Relaxed structures: amorphous La83Si12Al5 oxide

A learned potential made each cell by melting and quenching, and DFT then relaxed it at 0 K.

A cell of the glass, with its volume free (Al2La32O61Si5), relaxed in r2SCAN+rVV10:
100
Lattice="11.7568 0 0 0 11.7568 0 0 0 11.7568" pbc="T T T"
O 5.253 3.176 0.032
O 11.322 9.637 0.165
La 3.176 2.194 0.446
O 7.659 4.675 0.428
O 2.063 4.173 0.736
La 8.878 9.564 0.71
Si 0.829 10.404 0.847
La 10.92 2.088 0.888
La 2.958 6.357 1.019
Al 6.172 4.122 1.217
O 7.403 7.959 1.213
O 4.296 8.593 1.187
O 0.155 11.75 1.527
O 5.28 5.593 1.627
La 9.667 5.595 1.55
O 1.3 9.464 2.139
O 6.471 2.982 2.536
O 0.469 6.004 2.49
O 8.352 11.166 2.609
O 2.615 1.896 2.667
O 10.139 3.528 2.662
O 10.113 8.424 2.775
La 6.049 7.337 2.97
La 3.56 9.826 3.144
La 0.919 3.931 3.444
La 8.381 1.925 3.513
La 10.943 10.855 3.472
O 3.228 7.641 3.565
O 6.083 9.812 3.55
La 0.627 7.793 3.744
O 8.234 6.797 3.788
Si 7.471 10.585 3.902
O 1.747 11.41 4.01
Si 2.385 1.125 4.053
Si 9.24 7.998 4.12
O 10.437 1.103 4.311
La 5.256 3.483 4.642
O 3.014 4.327 4.615
O 8.551 9.465 4.565
O 3.887 0.968 4.805
O 5.675 5.744 4.808
O 7.326 0.068 4.919
O 1.457 2.076 4.978
O 10.307 7.631 5.275
O 7.699 2.919 5.473
O 0.121 4.48 5.536
La 3.483 6.37 5.592
O 11.479 10.181 5.633
O 3.721 10.158 5.722
O 1.513 7.643 5.923
Si 3.85 11.738 6.165
La 0.043 0.646 6.294
La 9.951 3.33 6.431
La 7.101 6.075 6.778
La 2.28 3.332 6.943
O 4.737 3.67 6.942
O 7.571 8.257 6.894
O 2.515 0.405 7.01
La 11.528 6.303 7.022
O 5.156 0.152 7.057
O 9.62 0.297 7.218
O 9.279 5.285 7.204
La 1.541 9.594 7.172
La 9.483 9.6 7.175
La 7.306 1.159 7.277
O 4.792 7.194 7.315
La 5.587 9.409 7.38
O 0.211 2.449 7.837
O 2.116 5.469 7.864
O 11.435 8.426 8.093
O 7.387 10.755 8.291
O 9.188 2.704 8.528
O 0.387 11.279 8.54
O 3.301 9.575 8.921
O 6.943 5.435 9.123
La 3.218 7.113 9.146
La 5.103 3.826 9.295
O 11.167 5.678 9.25
La 10.404 0.943 9.402
O 6.551 2.052 9.351
La 2.218 0.492 9.517
O 2.92 2.833 9.484
O 6.108 8.714 9.727
La 9.105 4.664 9.782
Al 7.463 9.879 9.785
O 9.123 9.389 9.952
La 0.98 4.3 10.286
La 11.183 7.851 10.34
O 4.388 6.014 10.671
O 0.65 1.762 10.813
O 1.617 6.797 10.899
La 6.627 6.742 11.126
La 4.472 9.961 11.134
O 4.458 0.47 11.211
O 9.379 6.819 11.343
O 6.999 10.674 11.295
La 6.786 1.267 11.397
O 9.207 1.168 11.516
O 10.697 4.126 11.575
O 2.09 10.77 11.656

A cell of the glass, with its volume free (Al2La32O59Si4), relaxed in r2SCAN+rVV10:
97
Lattice="11.6388 0 0 0 11.6388 0 0 0 11.6388" pbc="T T T"
O 4.81 8.606 0.012
La 0.142 5.09 0.069
O 9.351 4.413 0.27
O 9.506 10.264 0.288
O 1.293 7.547 0.575
La 2.931 10.235 0.67
La 11.363 0.41 0.816
La 6.082 0.804 0.868
O 4.854 2.817 1.063
O 2.227 4.65 1.075
O 0.068 2.707 1.154
La 8.461 6.261 1.612
O 6.206 5.347 1.718
La 3.536 6.562 1.655
O 10.565 7.734 1.753
O 2.086 0.699 1.883
Si 0.531 8.04 1.94
O 7.548 8.427 2.022
O 0.596 9.694 2.048
La 9.756 3.219 2.455
O 11.072 5.12 2.504
O 4.501 11.589 2.549
O 9.602 0.644 2.571
O 3.517 8.782 2.589
O 7.386 2.125 2.74
La 9.433 9.7 2.679
O 7.286 11.096 2.774
Si 3.19 0.742 3.111
La 5.389 3.75 3.239
Si 8.111 0.764 3.277
La 1.361 3.878 3.285
O 1.176 7.342 3.256
O 3.499 5.156 3.524
La 5.729 9.055 3.473
O 3.371 2.286 3.652
O 8.554 5.986 3.979
O 10.884 2.882 4.388
La 1.713 9.511 4.403
La 10.792 6.494 4.542
O 10.659 8.941 4.536
O 2.688 11.62 4.465
O 5.771 7.021 4.679
O 8.305 0.775 4.879
Al 7.181 6.008 5.091
O 6.612 4.316 5.206
O 0.932 5.175 5.214
O 6.744 9.601 5.468
La 3.175 6.074 5.658
O 3.391 8.511 5.893
La 6.38 0.101 6.174
La 2.702 1.731 6.292
La 9.865 1.971 6.284
O 0.938 10.29 6.462
O 7.598 6.558 6.737
O 4.945 1.849 6.797
La 10.354 9.487 6.795
O 2.75 3.945 6.959
O 10.686 7.057 7.027
La 5.773 8.098 7.059
O 0.485 2.017 7.178
La 6.161 3.86 7.409
O 4.793 5.796 7.413
La 0.422 4.343 7.481
O 10.087 11.631 7.585
O 1.731 6.537 7.721
O 9.785 3.806 7.779
La 2.735 9.575 7.839
O 5.153 10.432 7.751
O 7.479 1.303 7.919
O 2.765 0.369 8.289
Al 0.278 7.266 8.283
O 0.374 8.966 8.718
La 0.482 0.288 8.788
La 8.726 6.549 8.788
O 9.037 9.192 9.026
La 3.21 5.22 9.074
La 4.961 0.763 9.166
O 7.418 4.63 9.301
O 3.678 7.94 9.263
La 8.571 11.515 9.46
O 6.284 7.646 9.609
O 11.174 6.443 9.659
O 4.454 3.247 9.783
La 9.169 3.118 9.994
O 1.311 3.921 9.951
O 10.464 1.104 10.323
Si 4.819 7.614 10.346
O 6.575 11.088 10.589
La 10.868 8.71 10.824
O 7.333 2.15 10.989
O 4.485 6.119 10.965
O 1.009 10.806 10.966
O 8.828 7.289 11.138
La 6.106 4.228 11.236
O 3.944 0.467 11.263
La 7.319 9.02 11.329
La 2.771 2.56 11.617

A cell of the glass, with its volume free (Al2La32O61Si5), relaxed in r2SCAN+rVV10:
100
Lattice="11.6243 0 0 0 11.6243 0 0 0 11.6243" pbc="T T T"
O 10.264 4.975 0.209
O 5.461 6.829 0.33
O 1.109 7.502 0.316
O 1.418 10.686 0.262
O 10.305 0.318 0.462
O 3.499 2.462 0.522
O 2.778 5.352 0.5
La 3.523 11.423 0.745
O 5.863 0.177 0.995
La 10.371 2.596 0.968
O 8.13 1.806 1.299
O 7.145 4.873 1.275
La 3.25 7.507 1.448
Si 6.491 6.339 1.506
La 11.144 9.817 1.455
La 6.008 2.584 1.562
O 7.711 7.392 1.697
La 6.767 9.658 1.888
La 2.353 3.954 2.302
La 9.592 5.799 2.372
O 8.789 10.243 2.622
O 0.77 2.12 2.81
O 1.709 9.028 2.816
O 4.216 9.763 2.784
O 5.664 6.371 2.931
O 0.17 5.166 3.085
O 10.589 7.845 3.067
O 4.327 3.206 3.199
O 9.535 3.418 3.229
O 2.437 11.608 3.234
O 2.827 6.19 3.273
La 8.956 0.738 3.457
O 11.348 11.415 3.462
Si 2.794 9.979 3.562
Si 0.999 0.752 3.672
O 6.817 1.697 3.91
La 0.893 7.099 4.144
Al 6.782 6.945 4.2
O 6.905 8.697 4.236
O 8.247 6.01 4.442
La 11.497 3.512 4.696
La 9.331 8.843 4.767
La 4.622 1.542 4.945
La 7.822 3.463 5.105
La 4.124 5.162 5.079
O 2.818 9.693 5.145
O 1.15 1.197 5.227
O 2.137 3.923 5.211
O 9.039 11.012 5.501
O 9.916 2.217 5.737
O 5.871 6.677 5.672
O 5.655 3.488 5.783
O 11.432 9.301 5.779
La 5.013 8.937 6.011
O 5.251 11.253 6.244
O 0.307 6.283 6.353
O 3.265 7.106 6.435
La 11.163 11.59 6.526
La 1.538 8.627 7.047
O 7.566 1.981 7.099
O 3.729 1.847 7.177
O 9.587 7.176 7.214
La 7.436 11.322 7.256
La 1.978 3.261 7.477
La 7.364 6.507 7.514
O 3.902 4.705 7.674
Si 10.966 6.406 7.666
O 6.972 8.973 7.742
Al 3.699 6.432 8.008
O 0.185 1.79 8.122
La 9.647 2.752 8.133
La 5.791 2.896 8.191
O 3.87 9.219 8.183
O 7.773 4.385 8.258
O 10.887 4.927 8.383
O 1.164 10.538 8.353
La 3.757 11.506 8.352
O 9.5 11.376 8.66
O 5.275 6.648 8.816
O 11.587 7.436 8.814
O 5.953 0.456 9.118
O 2.582 6.633 9.368
La 9.36 8.848 9.382
O 2.602 3.622 9.828
O 7.983 6.981 9.802
La 5.774 8.661 9.919
La 11.612 0.282 10.133
O 2.552 0.979 10.224
La 1.693 8.918 10.271
O 9.264 2.506 10.368
La 4.391 5.058 10.515
O 6.094 3.486 10.61
La 8.187 4.785 10.595
La 0.728 5.547 10.706
O 10.965 9.538 10.711
Si 2.397 2.443 10.929
La 7.833 0.503 10.964
O 7.577 9.785 11.028
O 3.917 9.357 11.314
O 0.897 2.729 11.504

A cell of the glass, with its volume free (Al2La32O61Si5), relaxed in r2SCAN+rVV10:
100
Lattice="11.6836 0 0 0 11.6836 0 0 0 11.6836" pbc="T T T"
O 9.597 4.496 0.036
La 6.217 3.228 0.066
O 10.188 1.622 0.735
La 9.691 8.78 0.707
La 4.865 9.684 0.738
Al 0.238 1.682 0.752
O 0.875 3.388 0.79
O 7.466 10.125 0.888
La 3.271 4.511 1.041
O 8.171 6.71 1.03
O 11.004 6.712 0.978
O 0.326 9.648 1.119
Al 9.58 5.692 1.291
La 3.049 1.132 1.462
La 8.34 0.457 1.645
La 1.634 7.716 1.639
O 5.458 4.59 1.974
O 6.205 1.604 2.162
O 0.816 1.111 2.337
La 6.239 6.841 2.448
O 4.178 8.297 2.429
O 2.173 5.649 2.753
O 9.918 5.144 2.965
O 4.404 11.5 2.972
O 9.873 9.166 3.098
O 3.041 2.874 3.168
La 0.773 3.624 3.256
Si 5.707 0.729 3.435
La 0.087 10.674 3.406
O 9.647 0.486 3.816
O 8.642 2.977 3.857
O 7.454 5.353 3.933
O 1.087 8.392 4.039
O 6.851 8.374 4.018
O 6.818 11.356 3.957
Si 8.858 4.603 4.108
La 5.298 3.987 4.233
O 4.982 6.308 4.532
La 4.849 9.526 4.484
La 10.828 7.153 4.597
O 5.403 1.671 4.733
Si 9.493 1.845 4.704
La 2.723 6.468 4.932
La 8.534 9.909 4.874
O 0.608 5.239 4.97
O 11 2.424 5.061
O 1.442 11.575 5.25
O 9.488 4.923 5.562
La 3.073 1.481 5.685
O 10.855 10.173 5.772
O 9.065 7.856 5.883
O 3.303 4.254 5.983
O 3.411 8.502 6.036
O 8.782 1.523 6.147
La 6.803 6.919 6.096
O 4.374 11.221 6.154
O 6.39 4.415 6.487
O 6.451 9.438 6.576
La 1.463 9.643 6.623
La 6.313 0.52 6.823
La 11.257 0.64 6.77
La 0.527 4.149 6.991
O 0.327 7.323 6.953
O 1.391 2.063 7.243
O 4.654 2.061 7.63
La 8.467 4.084 7.569
La 4.606 4.416 7.858
La 4.612 9.354 8.007
O 8.224 6.325 8.097
O 5.205 6.75 8.141
La 9.717 8.212 8.122
Si 1.009 7.081 8.43
O 8.845 10.609 8.377
O 2.624 10.869 8.535
O 1.744 5.613 8.572
O 2.113 8.238 8.69
O 11.42 10.25 8.693
O 10.615 4.014 8.758
O 5.61 11.362 8.899
O 10.377 0.974 8.967
Si 10.14 11.084 9.288
La 3.609 0.984 9.483
O 11.486 7.192 9.52
O 7.364 3.881 9.673
La 7.141 6.491 10.148
La 3.648 7.009 10.159
O 8.572 8.318 10.179
La 7.322 10.433 10.239
O 5.614 8.555 10.44
La 9.37 2.508 10.452
La 1.375 10.265 10.642
La 0.038 5.152 10.795
O 9.864 10.779 10.85
O 5.043 5.354 10.977
O 1.263 0.852 11.271
O 7.555 1.244 11.257
O 4.071 2.529 11.463
O 2.052 6.033 11.54
O 3.71 11.315 11.464
O 2.873 8.701 11.564

A cell of the glass, with its volume free (Al2La32O59Si4), relaxed in r2SCAN+rVV10:
97
Lattice="11.6739 0 0 0 11.6739 0 0 0 11.6739" pbc="T T T"
La 2.504 3.003 0.077
O 2.389 0.668 0.241
O 8.957 8.761 0.179
O 3.858 5.231 0.275
O 3.003 9.165 0.541
La 1.106 7.645 0.587
La 8.544 6.554 0.69
La 9.273 1.774 0.816
O 10.977 6.087 0.794
O 5.388 0.065 1.414
O 4.567 2.711 1.395
O 8.386 11.447 1.584
O 11.238 0.311 1.674
O 6.618 5.323 1.844
O 7.068 2.246 1.896
La 10.06 9.833 1.945
La 1.703 10.925 1.925
Si 5.568 1.577 2.003
La 5.088 9.269 2.129
O 1.726 3.559 2.197
O 1.996 6.472 2.53
O 0.508 8.95 2.602
La 4.152 5.363 2.675
O 9.986 2.898 2.787
La 11.587 5.194 2.978
O 7.262 9.144 3.038
La 8.032 4.123 3.373
O 9.367 5.996 3.371
O 3.247 9.954 3.354
O 2.001 1.233 3.592
Si 1.983 2.865 3.642
O 4.688 7.38 3.582
O 5.307 1.443 3.664
La 7.513 11.292 3.933
La 11.094 1.222 3.954
O 9.85 10.935 4.033
O 3.36 3.523 4.19
La 1.966 8.094 4.305
O 0.717 3.276 4.589
O 5.995 4.158 4.599
Al 4.885 2.843 4.695
La 6.618 7.876 5.004
La 3.639 11.503 4.967
O 0.395 6.376 5.072
O 5.711 10.309 5.082
O 1.289 10.368 5.503
O 8.839 8.444 5.631
O 9.058 3.947 5.672
La 9.823 6.399 5.893
La 10.392 10.049 6.106
O 4.738 2.245 6.283
O 8.124 11.359 6.319
O 10.741 1.088 6.363
O 7.423 6.144 6.612
O 2.987 8.024 6.664
La 11.203 3.314 6.828
La 7.041 3.846 6.816
O 3.799 11.387 7.187
O 5.647 8.39 7.281
La 6.22 10.732 7.421
O 11.595 8.304 7.532
La 1.394 6.281 7.721
La 1.7 10.134 7.729
O 1.657 3.743 7.805
O 10.96 5.405 7.824
Si 4.154 8.001 7.799
La 3.187 2.052 7.977
O 6.816 1.647 8.093
La 9.232 0.628 8.236
O 4.242 6.559 8.544
O 11.116 10.863 8.522
O 9.599 2.959 8.794
La 7.282 6.971 8.826
O 3.668 9.049 8.997
O 8.13 9.656 8.97
O 7.111 4.488 9.073
O 2.109 0.334 9.218
Si 6.123 1.608 9.556
La 10.348 8.826 9.672
O 5.861 0.018 9.801
O 4.725 2.418 9.833
Al 8.309 3.482 9.83
O 9.286 6.696 9.955
O 1.116 6.568 10.065
La 11.015 4.928 10.276
O 9.481 0.297 10.604
La 0.203 0.382 10.634
O 7.276 2.171 10.579
La 3.814 10.899 10.721
La 4.231 7.282 10.819
O 6.389 6.48 10.925
O 0.329 2.82 11.035
La 7.505 10.499 11.243
O 8.807 4.158 11.383
O 5.551 9.211 11.436
O 0.124 9.721 11.417
La 6.021 4.212 11.595

A cell of the glass, with its volume free (Al2La32O61Si5), relaxed in r2SCAN+rVV10:
100
Lattice="11.6437 0 0 0 11.6437 0 0 0 11.6437" pbc="T T T"
Si 11.368 8.873 0.115
O 0.509 7.424 0.232
O 6.424 1.818 0.296
O 9.5 0.144 0.379
O 7.681 9.649 0.433
O 1.179 4.363 0.475
La 7.449 4.09 0.736
O 8.241 6.467 0.732
O 3.338 7.859 0.899
O 3.603 1.797 0.962
O 0.531 1.189 1.248
La 10.844 5.211 1.193
La 5.645 8.662 1.32
Al 9.076 10.319 1.258
La 2.366 11.207 1.309
O 10.431 9.15 1.448
O 3.415 5.059 2.209
O 4.716 10.6 2.225
La 1.964 2.896 2.263
La 5.412 1.311 2.424
La 10.031 1.644 2.431
O 5.724 6.449 2.491
O 5.764 3.797 2.555
O 8.776 4.456 2.604
La 1.934 7.481 2.827
Si 4.888 5.129 2.867
La 8.658 7.056 2.895
O 9.101 10.89 2.905
O 11.497 3.563 2.977
O 1.566 9.694 3.064
O 7.732 1.723 3.176
O 11.145 6.63 3.193
O 7.048 8.694 3.348
O 2.691 0.765 3.392
La 10.993 10.11 4.049
O 11.151 0.717 4.344
La 3.822 10.445 4.444
La 7.594 3.59 4.498
O 4.71 5.152 4.538
O 3.525 8.085 4.59
O 2.815 3.319 4.67
O 2.047 5.808 4.715
La 7.522 11.184 4.679
O 5.31 0.786 4.796
O 7.833 6.166 4.879
La 11.415 4.848 4.985
La 5.85 7.534 4.993
Si 3.218 4.772 5.203
La 1.588 1.357 5.397
O 9.427 3.969 5.836
O 5.801 9.773 5.782
O 9.218 10.197 5.834
O 0.277 8.991 6.012
O 7.797 1.545 6.153
O 2.339 10.643 6.342
O 0.417 2.998 6.469
La 2.166 7.363 6.668
O 3.401 5.074 6.802
La 5.489 1.798 6.869
Si 0.923 10.11 6.974
La 9.948 1.957 7.112
La 8.481 5.907 7.068
O 0.276 5.978 7.148
O 3.072 1.879 7.336
O 0.095 11.476 7.266
O 6.507 7.175 7.371
O 6.488 4.214 7.457
La 9.714 9.922 8.019
O 3.839 8.173 8.07
La 5.761 9.467 8.064
O 9.389 7.56 8.307
O 5.095 0.119 8.395
La 1.754 3.59 8.386
O 1.207 9.33 8.395
La 2.784 11.6 8.64
O 8.78 3.717 8.672
La 4.922 5.993 8.675
Si 7.151 3.728 8.879
O 9.565 0.511 9.092
O 6.622 2.25 9.207
O 11.257 2.985 9.247
O 7.725 9.889 9.188
La 11.512 6.927 9.254
O 2.247 6.373 9.436
O 1.95 1.597 9.893
O 3.899 4.067 9.945
Al 9.958 3.844 10.008
O 6.877 4.9 9.991
O 10.194 5.511 10.401
La 8.035 7.696 10.436
O 5.497 7.761 10.405
La 2.935 8.659 10.373
La 7.734 0.275 10.458
O 10.345 8.79 10.483
La 4.483 1.906 10.558
La 11.399 1.045 10.708
O 3.641 10.785 10.741
O 0.822 10.046 11.448
La 2.93 5.505 11.521
O 9.56 3.114 11.574
